Relaxed point defects in YN3Li6 (C2/m)

Each is one defect in a periodic cell, named by the atoms that it adds and removes. Nearby atoms may have rearranged, and its site needn't be the most stable one. Unless it was free, the lattice is the bulk crystal's, which may come from another functional.

One N vacancy (Li48N23Y8, charge +3), loosely relaxed in r2SCAN:
79
Lattice="7.8344 -5.3619 0.0978 6.3502 1.7873 7.5677 -1.4842 -7.1491 7.4699" pbc="T T T"
Y 6.208 -5.389 1.469
N 7.521 -7.122 2.126
Li 3.833 -3.774 2.082
N 7.453 -3.589 2.131
Li 8.767 -5.375 2.171
Li 2.474 -2.245 2.95
N 4.582 -5.386 3.104
N 4.301 -1.704 3.401
Li 5.961 -6.878 3.709
Li 6.093 -4.061 3.765
Li 8.059 -7.706 3.872
Li 8.106 -3.041 3.854
Li 3.823 -7.127 4.248
Li 3.869 -3.76 4.233
N 1.771 -3.597 4.412
Li 4.105 0.064 4.392
Li 5.473 -8.866 5.076
Li 5.469 -1.857 5.104
Li 3.011 -2.058 5.207
Li 10.729 -3.281 5.272
Li 2.586 -5.387 5.415
N 6.697 -7.119 5.587
Li 5.3 -5.445 5.618
N 6.722 -3.645 5.579
Y 8.066 -5.391 5.827
Y 8 -8.888 6.21
Y 7.999 -1.843 6.193
Li 5.168 -3.477 6.838
Li 5.187 -0.176 6.78
Li 5.239 -10.407 6.905
Li 5.193 -7.347 6.931
Li 2.941 -7.143 7.047
N 3.848 -5.362 6.991
Li 2.931 -3.604 7.028
N 11.624 -3.633 6.977
N 3.869 -1.801 7.021
Li 10.777 -5.399 7.141
Li 10.781 -1.768 7.138
N 3.864 -8.925 7.166
N 8.789 -5.384 7.922
Li 9.72 -7.16 8.008
Li 1.914 -5.385 8.024
Li 9.709 -3.594 7.964
Li 1.934 -8.909 8.075
N 0.912 -7.133 8.135
Li 7.483 -10.736 8.308
N 8.843 -8.99 8.303
Li 7.406 -6.803 8.292
Li 7.4 -3.94 8.263
N 8.838 -1.754 8.272
Li 7.506 -0.002 8.282
Y 4.628 -5.365 9.088
Y 4.701 -1.758 9.171
Y 4.585 -8.923 9.335
Li 7.344 -8.731 9.573
N 5.96 -7.113 9.647
Li 10.014 -5.347 9.649
N 5.974 -3.614 9.629
Li 7.383 -2.007 9.582
Li 10.215 -8.719 9.68
Li 2.14 -7.16 9.746
Li 7.098 -5.355 10.263
Li 8.922 -10.243 10.433
Li 8.867 -7.069 10.834
N 10.867 -7.104 10.811
N 2.998 -5.328 10.834
Li 8.879 -3.624 10.808
Li 4.662 -6.822 11.294
Li 4.537 -3.731 11.262
Li 6.768 -7.382 11.516
Li 6.729 -3.372 11.513
Li 10.189 -8.762 11.811
N 8.123 -8.934 11.955
N 8.182 -5.343 11.962
Li 9.043 -7.099 13.012
Li 3.787 -5.229 12.983
N 5.262 -7.213 13.088
N 13.071 -8.878 13.207
Y 6.506 -5.367 13.525

One N vacancy (Li48N23Y8, charge +1), loosely relaxed in r2SCAN:
79
Lattice="7.8344 -5.3619 0.0978 6.3502 1.7873 7.5677 -1.4842 -7.1491 7.4699" pbc="T T T"
Y 6.203 -5.365 1.57
N 7.485 -7.136 2.132
N 7.499 -3.603 2.13
Li 3.725 -3.578 2.203
Li 8.702 -5.357 2.614
N 4.556 -5.37 3.198
Li 2.557 -1.753 3.249
N 4.553 -1.782 3.188
Li 5.971 -7.087 3.704
Li 5.974 -3.671 3.707
Li 8.211 -7.235 3.976
Li 8.218 -3.479 3.969
Li 3.78 -7.153 4.277
Li 3.788 -3.565 4.324
N 1.794 -3.574 4.352
N 9.64 -5.357 4.466
Li 3.779 -0.012 4.454
Li 5.303 -8.912 5.213
Li 5.318 -1.815 5.207
Li 5.268 -5.381 5.303
Li 2.589 -5.342 5.384
Li 2.584 -1.796 5.389
N 6.699 -7.164 5.546
Li 10.406 -3.567 5.478
N 6.691 -3.556 5.551
Y 7.964 -8.951 6.04
Y 7.957 -5.358 6.027
Y 7.96 -1.766 6.038
Li 5.171 -10.729 6.762
Li 5.193 -3.537 6.81
Li 5.161 -0.007 6.775
Li 5.286 -7.193 6.868
Li 3.1 -7.15 6.88
N 3.903 -5.347 6.946
N 3.906 -1.772 6.931
N 3.914 -8.955 6.951
Li 2.946 -3.553 6.968
N 11.729 -3.581 6.998
Li 10.737 -5.36 7.082
Li 10.765 -1.808 7.06
Li 2.041 -9.008 8.065
Li 9.783 -7.15 8.136
Li 2.056 -5.288 8.066
Li 9.757 -3.569 8.133
N 8.81 -8.95 8.181
N 8.809 -5.361 8.168
N 8.806 -1.769 8.181
Li 7.548 -7.15 8.313
Li 7.51 -3.561 8.294
Li 7.47 -10.577 8.357
Li 7.456 -0.157 8.362
Y 4.751 -8.966 9.105
Y 4.772 -5.355 9.076
Y 4.726 -1.781 9.093
N 6.03 -7.164 9.553
N 6.025 -3.557 9.569
Li 10.097 -5.361 9.722
Li 10.085 -8.934 9.765
Li 2.386 -7.147 9.793
Li 7.424 -5.352 9.846
Li 7.42 -8.897 9.907
Li 7.392 -1.83 9.918
N 3.084 -5.368 10.644
Li 8.918 -10.76 10.814
N 10.888 -7.154 10.775
Li 8.912 -7.138 10.81
Li 8.918 -3.582 10.813
Li 4.485 -7.137 11.166
Li 4.472 -3.576 11.159
Li 6.736 -7.143 11.401
Li 6.728 -3.582 11.407
N 8.134 -8.935 11.916
Li 10.126 -8.942 11.889
N 8.122 -5.36 11.918
Li 3.811 -5.36 12.695
Li 8.956 -7.166 12.947
N 5.207 -7.121 12.994
N 5.216 -3.605 12.994
Y 6.464 -5.366 13.462

One N vacancy (Li48N23Y8, charge -1, atomic moments summing to 1 μB), loosely relaxed in r2SCAN:
79
Lattice="7.8344 -5.3619 0.0978 6.3502 1.7873 7.5677 -1.4842 -7.1491 7.4699" pbc="T T T"
Y 6.195 -5.355 1.594
N 7.488 -7.122 2.124
N 7.487 -3.585 2.143
Li 3.705 -3.557 2.251
Li 8.694 -5.355 2.67
N 4.583 -5.364 3.229
Li 2.591 -1.729 3.244
N 4.586 -1.807 3.338
Li 5.974 -7.074 3.712
Li 5.973 -3.607 3.757
Li 8.219 -7.327 3.967
Li 8.223 -3.382 3.984
Li 3.778 -7.168 4.325
N 1.787 -3.56 4.293
Li 3.789 -3.563 4.384
N 9.688 -5.358 4.466
Li 3.835 -0.018 4.555
Li 5.356 -8.949 5.181
Li 5.261 -5.375 5.309
Li 5.362 -1.809 5.288
Li 2.56 -5.362 5.418
Li 2.603 -1.793 5.375
N 6.738 -7.187 5.537
Li 10.432 -3.561 5.464
N 6.747 -3.521 5.595
Y 7.978 -5.363 5.99
Y 7.992 -9.014 6.052
Y 8.005 -1.691 6.083
Li 5.184 -10.691 6.758
Li 5.297 -7.236 6.847
Li 5.154 0.014 6.812
N 3.97 -8.981 6.921
N 3.959 -5.32 6.898
Li 5.251 -3.571 6.878
Li 3.073 -7.15 7.031
Li 2.979 -3.555 7.001
N 11.706 -3.583 7.036
N 3.882 -1.762 6.956
Li 10.712 -5.359 7.117
Li 10.786 -1.805 7.114
Li 1.94 -8.967 7.932
Li 1.933 -5.326 7.912
N 8.811 -5.363 8.122
Li 9.763 -3.58 8.148
N 8.797 -8.906 8.232
Li 9.778 -7.149 8.154
N 8.817 -1.821 8.243
Li 7.456 -10.66 8.323
Li 7.54 -7.159 8.282
Li 7.511 -3.574 8.251
Li 7.45 -0.03 8.3
Y 4.69 -8.948 9.121
Y 4.688 -5.4 9.062
Y 4.714 -1.769 9.096
N 5.993 -7.175 9.51
N 5.966 -3.588 9.473
Li 10.057 -8.961 9.779
Li 7.422 -8.928 9.821
Li 7.39 -5.358 9.776
Li 9.983 -5.375 9.785
Li 7.454 -1.783 9.811
Li 2.393 -7.147 9.903
Li 8.942 -10.779 10.802
Li 8.922 -7.167 10.825
N 10.893 -7.161 10.766
N 3.101 -5.343 10.768
Li 8.936 -3.567 10.829
Li 4.424 -3.636 11.135
Li 4.474 -7.144 11.206
Li 6.753 -7.222 11.318
Li 6.71 -3.502 11.295
N 8.149 -5.363 11.679
N 8.13 -8.941 11.878
Li 10.129 -8.933 11.918
Li 3.836 -5.342 12.747
N 5.171 -3.577 12.938
Li 8.932 -7.157 12.998
N 5.152 -7.142 13.014
Y 6.529 -5.353 13.277

One N vacancy (Li48N23Y8, charge +2, atomic moments summing to 0.4 μB), loosely relaxed in r2SCAN:
79
Lattice="7.8344 -5.3619 0.0978 6.3502 1.7873 7.5677 -1.4842 -7.1491 7.4699" pbc="T T T"
Y 6.22 -5.376 1.487
N 7.516 -7.123 2.123
Li 3.841 -3.715 2.111
N 7.464 -3.581 2.129
Li 8.796 -5.365 2.29
Li 2.486 -2.171 2.999
N 4.59 -5.38 3.132
N 4.368 -1.762 3.347
Li 5.969 -6.883 3.704
Li 6.059 -3.971 3.753
Li 8.095 -7.622 3.891
Li 8.145 -3.118 3.878
Li 3.844 -3.724 4.248
Li 3.82 -7.141 4.26
Li 3.947 0.037 4.318
N 1.768 -3.605 4.406
Li 5.485 -8.89 5.043
Li 5.458 -1.835 5.086
Li 2.935 -2.005 5.237
Li 10.631 -3.343 5.332
Li 2.58 -5.387 5.398
N 6.69 -7.14 5.569
Li 5.276 -5.428 5.551
N 6.717 -3.614 5.576
Y 8.025 -5.385 5.891
Y 7.992 -8.898 6.193
Y 7.987 -1.82 6.185
Li 5.175 -3.465 6.824
Li 5.177 -0.167 6.774
Li 5.217 -10.449 6.865
Li 5.178 -7.34 6.879
Li 2.925 -7.143 7.029
N 3.85 -5.364 6.968
Li 2.935 -3.602 7.024
N 11.648 -3.605 7.002
N 3.877 -1.803 7.019
N 3.861 -8.926 7.137
Li 10.772 -5.382 7.11
Li 10.779 -1.771 7.141
Li 9.742 -7.155 8.036
Li 1.924 -5.377 8.024
N 8.789 -5.377 7.984
Li 9.73 -3.588 8.017
Li 1.938 -8.919 8.065
N 0.919 -7.136 8.113
Li 7.493 -10.755 8.324
N 8.838 -8.981 8.285
Li 7.444 -6.859 8.326
Li 7.438 -3.877 8.295
N 8.834 -1.764 8.264
Li 7.503 0.037 8.292
Y 4.67 -5.374 9.061
Y 4.704 -1.768 9.175
Y 4.626 -8.913 9.295
Li 7.377 -8.773 9.633
N 5.987 -3.609 9.622
Li 7.396 -1.954 9.625
Li 10.2 -8.756 9.697
Li 2.164 -7.17 9.69
N 5.985 -7.118 9.65
Li 10.031 -5.367 9.669
Li 7.145 -5.356 10.224
Li 8.941 -10.335 10.503
Li 8.863 -7.092 10.849
N 10.858 -7.116 10.801
N 3.047 -5.34 10.783
Li 8.896 -3.616 10.8
Li 4.535 -3.769 11.237
Li 4.593 -6.855 11.281
Li 6.748 -7.365 11.506
Li 6.729 -3.362 11.49
Li 10.181 -8.795 11.84
N 8.124 -8.916 11.964
N 8.181 -5.346 11.964
Li 9.025 -7.108 13.008
Li 3.766 -5.276 12.951
N 5.259 -7.191 13.084
N 5.232 -3.518 13.079
Y 6.501 -5.357 13.512

One N vacancy (Li48N23Y8, charge -2, atomic moments summing to 1.6 μB), loosely relaxed in r2SCAN:
79
Lattice="7.8344 -5.3619 0.0978 6.3502 1.7873 7.5677 -1.4842 -7.1491 7.4699" pbc="T T T"
Y 6.237 -5.333 1.583
N 7.458 -7.146 2.177
N 7.454 -3.531 2.203
Li 3.723 -3.559 2.268
Li 8.676 -5.355 2.734
N 4.586 -5.368 3.203
N 4.571 -1.81 3.327
Li 2.588 -1.718 3.25
Li 5.993 -7.047 3.689
Li 5.968 -3.546 3.724
Li 8.212 -7.361 3.995
Li 8.199 -3.334 4.015
Li 3.793 -7.183 4.323
N 1.779 -3.565 4.308
Li 3.771 -3.572 4.412
N 9.687 -5.356 4.528
Li 3.834 -0.007 4.457
Li 5.382 -8.985 5.12
Li 5.274 -5.34 5.251
Li 5.365 -1.789 5.275
Li 2.546 -5.411 5.424
Li 2.605 -1.778 5.388
N 6.764 -7.204 5.511
Li 10.423 -3.565 5.478
N 6.748 -3.506 5.578
Y 7.963 -5.365 6.011
Y 8.008 -9.032 6.077
Y 8.005 -1.679 6.122
Li 5.225 -10.695 6.727
N 4.05 -9.003 6.843
Li 5.31 -7.247 6.761
N 4.011 -5.311 6.828
Li 5.137 0.025 6.792
Li 5.258 -3.571 6.86
Li 3.133 -7.165 7.022
Li 2.982 -3.576 6.991
N 11.698 -3.581 7.037
N 3.885 -1.772 6.961
Li 10.7 -5.364 7.091
Li 10.811 -1.785 7.092
Li 1.902 -5.366 7.928
Li 1.9 -8.953 7.973
N 8.809 -5.369 8.135
N 8.793 -8.928 8.242
Li 9.798 -7.165 8.18
Li 9.793 -3.574 8.159
Li 7.564 -7.159 8.305
Li 7.535 -3.595 8.292
N 8.824 -1.82 8.264
Li 7.371 0.082 8.325
Li 7.415 -10.719 8.391
Y 4.684 -5.433 9.012
Y 4.674 -8.901 9.08
Y 4.713 -1.788 9.098
N 6.032 -7.174 9.538
N 5.963 -3.608 9.471
Li 10.056 -8.98 9.788
Li 7.399 -8.922 9.838
Li 2.419 -7.142 9.796
Li 7.362 -5.381 9.821
Li 9.994 -5.375 9.78
Li 7.463 -1.756 9.81
N 10.876 -7.179 10.727
N 3.089 -5.348 10.748
Li 8.932 -10.789 10.816
Li 8.909 -7.163 10.831
Li 8.931 -3.576 10.836
Li 4.414 -3.703 11.093
Li 4.483 -7.127 11.188
Li 6.688 -3.495 11.305
Li 6.755 -7.23 11.366
N 8.16 -5.371 11.714
N 8.119 -8.931 11.913
Li 10.112 -8.896 11.942
Li 3.816 -5.347 12.734
N 5.186 -3.583 12.874
N 5.144 -7.131 13.006
Li 8.905 -7.117 13.01
Y 6.514 -5.354 13.356

One Li vacancy (Li47N24Y8, charge -1), loosely relaxed in r2SCAN:
79
Lattice="7.8344 -5.3619 0.0978 6.3502 1.7873 7.5677 -1.4842 -7.1491 7.4699" pbc="T T T"
Y 6.149 -5.392 1.694
N 7.47 -7.177 2.098
N 7.484 -3.605 2.065
Li 3.747 -3.518 2.162
Li 8.876 -5.377 2.328
Li 2.546 -1.789 3.228
N 4.551 -1.806 3.26
N 4.586 -5.238 3.353
Li 5.968 -7.232 3.791
Li 5.96 -3.573 3.766
Li 8.241 -7.116 3.938
Li 8.284 -3.61 3.896
Li 3.847 -6.963 4.33
N 1.773 -3.535 4.317
Li 3.782 -3.538 4.3
Li 3.833 -0.053 4.29
N 9.626 -5.404 4.402
Li 2.633 -5.277 5.332
Li 5.316 -5.317 5.322
Li 5.335 -1.79 5.329
Li 5.223 -8.93 5.39
Li 10.499 -3.673 5.429
Li 2.632 -1.78 5.358
N 6.689 -7.125 5.605
N 6.71 -3.547 5.617
Y 7.961 -8.925 6.03
Y 7.987 -5.351 6.036
Y 8.056 -1.783 5.971
Li 5.211 -10.783 6.907
Li 2.955 -7.176 6.934
Li 5.223 -7.098 6.921
Li 5.179 -3.556 6.876
Li 5.196 -0.02 6.896
N 3.908 -8.947 7.001
N 3.871 -5.353 6.984
N 3.862 -1.792 6.98
Li 10.783 -1.779 7.037
Li 2.919 -3.582 7.065
N 11.715 -3.59 7.092
Li 10.77 -5.36 7.182
Li 1.946 -8.943 7.917
Li 9.753 -7.15 7.984
Li 1.927 -5.34 8.036
N 0.989 -7.151 8.056
Li 9.765 -3.605 8.149
N 8.811 -1.798 8.15
Li 7.483 -10.779 8.215
N 8.795 -8.912 8.156
N 8.796 -5.387 8.166
Li 7.47 -3.504 8.245
Li 7.484 -0.032 8.242
Li 7.525 -7.139 8.331
Y 4.717 -8.938 9.118
Y 4.646 -1.786 9.148
Y 4.65 -5.334 9.156
N 5.974 -7.114 9.536
Li 2.275 -7.223 9.633
N 5.975 -3.551 9.567
Li 7.387 -9.015 9.808
Li 7.333 -5.29 9.798
Li 7.354 -1.765 9.855
Li 9.671 -8.531 9.967
Li 9.631 -5.812 9.981
Li 8.982 -10.773 10.748
Li 8.977 -3.553 10.723
N 3.115 -5.482 10.834
N 10.933 -7.156 10.953
Li 4.594 -7.136 11.244
Li 7.049 -7.145 11.213
Li 4.516 -3.519 11.285
Li 6.814 -3.564 11.39
N 8.181 -9.075 11.791
N 8.18 -5.237 11.791
Li 10.204 -9.125 11.896
Li 9.149 -7.158 12.265
Li 3.867 -5.429 12.817
N 5.24 -7.169 13.114
N 5.249 -3.619 13.114
Y 6.574 -5.401 13.451

One Y vacancy (Li48N24Y7, charge -3), loosely relaxed in r2SCAN:
79
Lattice="7.8344 -5.3619 0.0978 6.3502 1.7873 7.5677 -1.4842 -7.1491 7.4699" pbc="T T T"
Y 6.221 -5.366 1.561
N 7.422 -7.204 2.093
N 7.462 -3.558 2.065
Li 3.706 -3.54 2.126
Li 8.929 -5.383 2.282
N 4.552 -5.201 3.04
N 4.55 -1.772 3.075
Li 2.531 -1.808 3.313
Li 5.879 -3.413 3.599
Li 5.985 -7.486 3.68
Li 8.131 -6.833 4.027
Li 8.08 -3.943 4.019
N 9.623 -5.377 4.276
Li 3.69 -3.704 4.254
Li 3.75 0.012 4.285
N 1.751 -3.519 4.401
Li 5.636 -5.418 4.802
Li 2.763 -5.652 5.245
Li 5.122 -8.82 5.303
Li 5.139 -1.911 5.366
Li 2.37 -1.648 5.412
N 6.629 -7.114 5.488
N 6.571 -3.655 5.458
Li 10.275 -3.719 5.482
N 6.581 -0.073 5.581
Y 7.881 -8.868 6.011
Li 7.699 -5.388 5.981
Y 7.845 -1.909 6.01
Li 5.105 -6.883 6.656
Li 5.152 -3.971 6.703
Li 4.971 0.016 6.715
N 3.785 -8.984 6.883
Li 2.817 -3.573 6.851
Li 10.606 -1.818 6.921
N 3.742 -1.737 6.894
Li 2.827 -7.202 7.015
N 11.641 -3.6 7.009
N 3.758 -5.399 7.073
Li 10.535 -5.354 7.224
Li 1.871 -8.981 7.997
N 0.913 -7.178 8.044
Li 1.879 -5.359 7.968
N 8.726 -8.924 8.165
N 8.71 -1.822 8.155
Li 7.462 -10.644 8.276
Li 9.764 -7.151 8.253
Li 7.505 -7.01 8.308
Li 7.53 -3.773 8.322
Li 9.776 -3.565 8.29
Li 7.434 -0.121 8.284
N 8.882 -5.365 8.671
Y 4.772 -1.877 8.926
Y 4.726 -8.92 8.953
Y 4.622 -5.397 9.198
N 5.963 -7.16 9.628
N 5.994 -3.653 9.613
Li 10.035 -8.953 9.717
Li 2.129 -7.169 9.66
Li 7.343 -8.924 9.948
Li 7.23 -5.392 9.98
Li 10.438 -5.354 9.96
Li 7.369 -1.822 9.973
Li 8.957 -3.982 10.55
N 10.996 -7.279 10.633
Li 9.022 -6.735 10.599
N 2.95 -5.353 10.711
Li 8.794 -10.728 10.851
Li 4.486 -7.383 11.194
Li 4.473 -3.426 11.187
Li 6.794 -7.191 11.468
Li 6.794 -3.598 11.485
Li 10.036 -8.946 11.827
N 8.077 -8.959 11.988
N 7.981 -5.391 11.957
Li 3.726 -5.361 12.628
Li 8.92 -7.037 12.815
N 12.977 -8.924 13.141
Y 6.357 -5.391 13.527
Li 11.398 -8.955 14.291

One Y vacancy (Li48N24Y7, charge -2, atomic moments summing to 0.7 μB), loosely relaxed in r2SCAN:
79
Lattice="7.8344 -5.3619 0.0978 6.3502 1.7873 7.5677 -1.4842 -7.1491 7.4699" pbc="T T T"
Y 6.216 -5.366 1.572
N 7.425 -7.202 2.1
N 7.462 -3.563 2.069
Li 3.698 -3.533 2.122
Li 8.932 -5.384 2.272
N 4.531 -5.195 3.041
N 4.544 -1.776 3.084
Li 2.533 -1.801 3.309
Li 5.883 -3.404 3.608
Li 6.004 -7.508 3.682
Li 8.136 -6.82 4.034
Li 8.076 -3.97 4.016
N 9.63 -5.373 4.277
Li 3.679 -3.69 4.255
Li 3.756 0.02 4.289
N 1.745 -3.493 4.405
Li 5.601 -5.434 4.798
Li 2.793 -5.68 5.237
Li 5.12 -8.839 5.298
Li 5.128 -1.9 5.366
Li 2.366 -1.639 5.415
N 6.625 -7.1 5.491
N 6.569 -3.668 5.458
Li 10.284 -3.715 5.483
N 6.584 -0.084 5.582
Y 7.878 -8.856 6.011
Li 7.687 -5.386 6.015
Y 7.847 -1.918 6.004
Li 5.097 -6.901 6.661
Li 5.157 -3.979 6.71
Li 4.983 0.022 6.721
Li 2.805 -3.572 6.832
N 3.789 -8.975 6.884
Li 10.603 -1.815 6.91
N 3.738 -1.734 6.895
Li 2.813 -7.201 7.023
N 11.642 -3.599 7.019
N 3.758 -5.401 7.065
Li 10.536 -5.345 7.226
Li 1.872 -8.976 7.996
N 0.915 -7.175 8.04
Li 1.883 -5.355 7.968
N 8.713 -1.825 8.146
N 8.728 -8.917 8.166
Li 7.457 -10.645 8.271
Li 9.788 -7.158 8.252
Li 7.498 -7.019 8.305
Li 7.527 -3.762 8.317
Li 9.797 -3.556 8.288
Li 7.424 -0.12 8.272
N 8.889 -5.365 8.654
Y 4.773 -1.874 8.924
Y 4.725 -8.915 8.958
Y 4.623 -5.404 9.195
N 5.972 -7.165 9.624
N 6.003 -3.655 9.604
Li 10.041 -8.958 9.714
Li 2.127 -7.164 9.659
Li 7.339 -8.932 9.952
Li 7.23 -5.396 9.975
Li 10.422 -5.364 9.983
Li 7.361 -1.8 9.981
N 10.997 -7.286 10.632
Li 9.013 -6.764 10.597
Li 8.936 -3.965 10.553
N 2.95 -5.356 10.708
Li 8.796 -10.727 10.844
Li 4.49 -7.38 11.196
Li 4.473 -3.432 11.185
Li 6.79 -7.194 11.47
Li 6.782 -3.596 11.482
Li 10.042 -8.951 11.828
N 7.988 -5.388 11.945
N 8.084 -8.959 11.997
Li 3.734 -5.358 12.629
Li 8.934 -7.018 12.814
N 12.978 -8.918 13.139
Y 6.364 -5.395 13.521
Li 11.409 -8.958 14.301

One interstitial N atom (Li48N25Y8, charge +1, atomic moments summing to 1.4 μB), loosely relaxed in r2SCAN:
81
Lattice="7.8344 -5.3619 0.0978 6.3502 1.7873 7.5677 -1.4842 -7.1491 7.4699" pbc="T T T"
Y 6.243 -5.324 1.616
N -0.347 -1.802 1.924
N 7.534 -3.534 2.098
Li 8.964 -5.354 2.239
Li 3.746 -3.596 2.154
N 4.557 -5.363 3.168
Li 2.545 -1.919 3.243
N 4.595 -1.857 3.211
Li 5.936 -7.226 3.638
Li 5.971 -3.457 3.673
Li 8.172 -6.964 3.87
Li 8.165 -3.785 3.932
Li 3.788 -7.082 4.302
N 1.847 -3.593 4.303
Li 3.837 -3.613 4.285
N 9.619 -5.368 4.411
Li 3.76 -0.255 4.532
Li 5.403 -5.363 5.109
Li 5.284 -8.849 5.297
Li 2.634 -5.346 5.412
Li 2.533 -1.892 5.382
Li 5.308 -1.888 5.372
N 6.692 -7.123 5.477
N 6.713 -3.589 5.521
Li 10.496 -3.546 5.48
Y 7.966 -8.937 5.906
Y 8.023 -1.786 5.966
Y 7.981 -5.372 6.067
Li 5.196 -7.077 6.743
Li 5.186 -10.704 6.767
Li 5.229 -3.685 6.792
N 3.921 -8.911 6.906
N 3.893 -1.745 6.87
Li 5.242 0.005 6.861
N 3.979 -5.35 6.976
Li 2.953 -3.565 6.986
N 11.773 -3.557 7.039
Li 2.965 -7.111 7.075
Li 10.795 -5.32 7.075
Li 10.78 -1.771 7.051
Li 1.963 -8.932 8.019
N 8.844 -8.881 8.015
Li 9.777 -7.08 8.007
N 1.088 -7.095 8.144
Li 1.989 -5.293 8.093
Li 9.808 -3.553 8.131
N 8.838 -1.772 8.115
N 8.837 -5.329 8.17
Li 7.558 -10.513 8.336
Li 7.55 -7.286 8.316
Li 7.561 -3.478 8.281
Li 7.526 -0.13 8.268
Y 4.75 -8.923 9.028
Y 4.723 -1.79 8.996
Y 4.81 -5.381 9.081
N 6.03 -3.571 9.53
N 6.062 -7.165 9.606
Li 9.899 -8.661 9.682
Li 7.49 -5.336 9.716
Li 10.149 -5.331 9.713
Li 2.198 -7.347 9.783
Li 7.329 -1.808 9.949
Li 7.25 -8.878 10.125
N 2.906 -4.787 10.387
N 10.919 -7.052 10.738
Li 8.819 -10.705 10.813
Li 8.913 -3.543 10.822
Li 8.884 -6.998 10.865
N 3.163 -5.914 10.964
Li 4.524 -3.333 11.138
Li 4.526 -7.387 11.258
Li 6.737 -3.769 11.39
Li 6.712 -6.875 11.453
N 8.238 -8.905 11.912
Li 10.166 -8.687 11.885
N 8.12 -5.325 11.951
Li 3.909 -5.406 12.858
Li 8.925 -7.062 12.997
N 5.18 -3.598 12.955
N 5.277 -7.117 13.085
Y 6.513 -5.303 13.62

One interstitial N atom (Li48N25Y8, charge +3), loosely relaxed in r2SCAN:
81
Lattice="7.8344 -5.3619 0.0978 6.3502 1.7873 7.5677 -1.4842 -7.1491 7.4699" pbc="T T T"
Y 6.288 -5.376 1.394
N 7.522 -7.127 2.216
Li 3.743 -3.609 2.188
N 7.53 -3.629 2.198
Li 8.543 -5.363 2.88
N 4.611 -5.375 3.014
N 4.446 -1.739 3.118
Li 2.496 -1.773 3.258
Li 6.026 -6.817 3.687
Li 6.016 -3.959 3.684
Li 8.209 -7.324 4.039
Li 8.209 -3.394 4.019
Li 3.799 -3.532 4.3
Li 3.743 0.005 4.345
N 1.791 -3.572 4.38
N 9.616 -5.344 4.521
Li 5.425 -1.809 4.925
Li 5.438 -8.89 4.968
Li 2.517 -5.311 5.366
Li 2.609 -1.765 5.407
N 6.653 -7.166 5.537
Li 5.199 -5.384 5.487
N 6.625 -3.553 5.517
Li 10.346 -3.566 5.459
Y 7.967 -8.93 6.061
Y 7.915 -5.358 6.055
Y 7.927 -1.774 6.054
Li 5.071 -10.601 6.643
Li 5.072 -0.14 6.644
Li 3.115 -7.152 6.681
Li 5.169 -3.324 6.79
Li 5.286 -7.389 6.895
N 3.771 -5.363 6.928
N 11.7 -3.565 6.907
Li 2.919 -3.542 6.937
N 3.814 -8.948 7.038
N 3.849 -1.752 7.017
Li 10.693 -1.822 7.045
Li 10.677 -5.335 7.059
Li 2.091 -5.227 8.132
Li 2.073 -9.06 8.152
N 8.756 -8.988 8.207
N -0.337 -7.163 8.219
Li 9.771 -7.147 8.151
N 8.756 -5.353 8.192
Li 9.752 -3.563 8.196
N 8.759 -1.738 8.2
Li 7.348 -10.447 8.301
Li 7.5 -3.575 8.337
Li 7.347 -0.306 8.339
Li 7.529 -7.126 8.35
N 0.837 -7.121 8.451
Y 4.812 -5.345 8.961
Y 4.726 -8.995 9.176
Y 4.702 -1.759 9.171
N 6.002 -7.177 9.561
N 6.013 -3.542 9.594
Li 10.105 -8.889 9.731
Li 2.476 -7.133 9.708
Li 10.134 -5.365 9.656
Li 7.444 -8.89 9.909
Li 7.396 -5.335 9.911
Li 7.43 -1.851 9.941
N 3.073 -5.367 10.516
Li 8.896 -10.732 10.776
N 10.827 -7.19 10.757
Li 8.875 -7.083 10.801
Li 8.97 -3.63 10.807
Li 4.486 -6.952 11.102
Li 4.466 -3.723 11.116
Li 6.699 -7.282 11.397
Li 6.725 -3.467 11.41
Li 10.086 -8.939 11.829
Li 10.194 -5.396 11.775
N 8.093 -8.943 11.938
N 8.185 -5.349 11.973
Li 3.739 -5.362 12.761
Li 8.966 -7.208 12.926
N 5.178 -7.13 12.941
N 5.2 -3.572 12.978
Y 6.427 -5.363 13.361
